Relaxed surfaces of Fe2CuGe2 (Pnma)

Miller indices refer to the conventional cell with roughly a = 6.9 Å, b = 5.0 Å, c = 8.0 Å. A slab's termination, or an adsorbate's site, needn't be the most stable one. Unless it was free, the lattice is the bulk crystal's, which may come from another functional.

A (001) slab (8 Cu, 16 Fe and 16 Ge atoms, net moment 0.8 μB), relaxed in r2SCAN with the first 18 atoms held:
40
Lattice="5.0729 0 0 0 6.7376 0 0 0 28.3362" pbc="T T F"
Ge 1.268 0.623 11.12
Cu 3.805 0.679 11.115
Fe 0.01 5.139 11.179
Fe 2.527 5.139 11.179
Ge 3.805 3.049 11.621
Ge 1.268 3.689 12.778
Fe 2.546 1.599 13.22
Fe 5.063 1.599 13.22
Cu 1.268 6.058 13.284
Ge 3.805 6.115 13.28
Ge 3.805 2.806 15.052
Cu 1.268 2.897 15.072
Fe 2.554 5.076 15.248
Fe 5.055 5.076 15.248
Ge 1.268 0.492 15.437
Ge 3.805 6.572 16.945
Fe 0.017 1.987 17.133
Fe 2.519 1.987 17.133
Cu 1.268 2.499 7.022
Ge 3.805 2.691 7.071
Ge 1.268 0.1 7.427
Fe 0.038 4.745 7.383
Fe 2.499 4.745 7.383
Ge 3.805 6.324 8.759
Fe 0.021 1.681 9.131
Fe 2.515 1.681 9.131
Ge 1.268 3.896 9.365
Cu 3.805 3.866 9.383
Cu 3.805 4.171 17.349
Ge 1.268 4.257 17.355
Ge 1.268 0.867 19.049
Cu 3.805 0.971 19.051
Fe 0.018 5.423 19.242
Fe 2.519 5.423 19.242
Ge 3.805 3.393 19.696
Ge 1.268 3.937 20.875
Fe 0.031 1.823 21.062
Fe 2.506 1.823 21.062
Ge 3.805 6.473 21.265
Cu 1.268 6.3 21.383

A (001) slab (8 Cu, 16 Fe and 16 Ge atoms, net moment 0.6 μB), relaxed in r2SCAN with the first 18 atoms held:
40
Lattice="5.0729 0 0 0 6.7376 0 0 0 28.5957" pbc="T T F"
Fe 2.546 1.599 11.327
Fe 5.063 1.599 11.327
Cu 1.268 6.058 11.392
Ge 3.805 6.115 11.387
Ge 3.805 2.806 13.159
Cu 1.268 2.897 13.179
Fe 2.554 5.076 13.355
Fe 5.055 5.076 13.355
Ge 1.268 0.492 13.544
Ge 3.805 6.572 15.052
Fe 0.017 1.987 15.241
Fe 2.519 1.987 15.241
Cu 3.805 4.167 15.416
Ge 1.268 4.258 15.437
Ge 1.268 0.949 17.209
Cu 3.805 1.005 17.204
Fe 0.01 5.465 17.269
Fe 2.527 5.465 17.269
Ge 3.805 0.113 6.93
Cu 3.805 4.436 7.101
Ge 1.268 4.148 7.256
Fe 2.573 2.141 7.724
Fe 5.037 2.141 7.724
Ge 1.268 0.591 9.179
Fe 0.023 5.114 9.234
Fe 2.514 5.114 9.234
Cu 3.805 0.6 9.303
Ge 3.805 3.069 9.737
Ge 1.268 3.689 10.903
Ge 3.805 3.374 17.693
Ge 1.268 3.995 18.859
Cu 1.268 6.463 19.293
Fe 2.559 1.95 19.362
Fe 5.05 1.95 19.362
Ge 3.805 6.472 19.417
Fe 0.036 4.922 20.872
Fe 2.5 4.922 20.872
Ge 3.805 2.916 21.34
Cu 1.268 2.628 21.495
Ge 1.268 0.213 21.665

A (201) slab (16 Cu, 32 Fe and 32 Ge atoms, net moment 0.2 μB), relaxed in r2SCAN:
80
Lattice="5.0729 0 0 0 17.0843 0 0 0 26.6547" pbc="T T F"
Ge 1.268 11.989 7.063
Fe 2.537 14.087 7.42
Fe 5.072 14.087 7.42
Cu 3.805 1.561 7.837
Ge 3.805 16.189 7.945
Ge 1.268 1.807 8.179
Cu 1.268 6.177 8.249
Fe 2.54 3.869 8.406
Fe 5.069 3.869 8.406
Ge 3.805 5.962 8.462
Cu 3.805 8.519 8.76
Ge 1.268 8.568 8.824
Fe 0.029 10.758 8.89
Fe 2.508 10.758 8.89
Ge 1.268 15.461 9.024
Ge 3.805 12.935 9.208
Cu 1.268 12.993 9.358
Fe 2.537 0.335 9.809
Fe 5.072 0.335 9.809
Ge 3.805 2.616 10.071
Ge 1.268 4.692 10.27
Fe 2.549 6.961 10.463
Fe 5.06 6.961 10.463
Cu 3.805 11.33 11.097
Ge 3.805 8.947 11.223
Ge 1.268 11.375 11.26
Fe 2.56 13.633 11.381
Fe 5.05 13.633 11.381
Cu 1.268 15.832 11.446
Ge 3.805 15.859 11.526
Ge 1.268 1.195 11.917
Cu 3.805 1.219 12.013
Fe 0.02 3.435 12.131
Fe 2.517 3.435 12.131
Ge 1.268 8.149 12.237
Ge 3.805 5.686 12.298
Cu 1.268 5.74 12.429
Fe 0.001 10.129 13.038
Fe 2.535 10.129 13.038
Ge 3.805 12.465 13.269
Ge 1.268 14.361 13.386
Fe 2.538 16.697 13.617
Fe 5.071 16.697 13.617
Cu 3.805 4.002 14.225
Ge 3.805 1.593 14.417
Ge 1.268 4.056 14.357
Fe 2.556 6.307 14.523
Fe 5.053 6.307 14.523
Cu 1.268 8.523 14.641
Ge 3.805 8.547 14.738
Ge 1.268 10.967 15.128
Cu 3.805 10.994 15.209
Fe 0.023 13.193 15.273
Fe 2.513 13.193 15.273
Ge 1.268 0.795 15.432
Ge 3.805 15.452 15.394
Cu 1.268 15.497 15.557
Fe 0.013 2.782 16.191
Fe 2.523 2.782 16.191
Ge 3.805 5.05 16.384
Ge 1.268 7.126 16.584
Fe 0.001 9.407 16.846
Fe 2.535 9.407 16.846
Cu 3.805 13.834 17.296
Ge 1.268 13.892 17.447
Ge 3.805 11.365 17.63
Ge 3.805 1.174 17.831
Fe 2.565 16.068 17.765
Fe 5.044 16.068 17.765
Cu 1.268 1.224 17.895
Ge 1.268 3.78 18.193
Fe 0.003 5.873 18.248
Fe 2.533 5.873 18.248
Cu 3.805 3.566 18.406
Ge 3.805 7.935 18.476
Ge 1.268 10.637 18.71
Cu 1.268 8.181 18.817
Fe 0.001 12.739 19.235
Fe 2.536 12.739 19.235
Ge 3.805 14.837 19.592
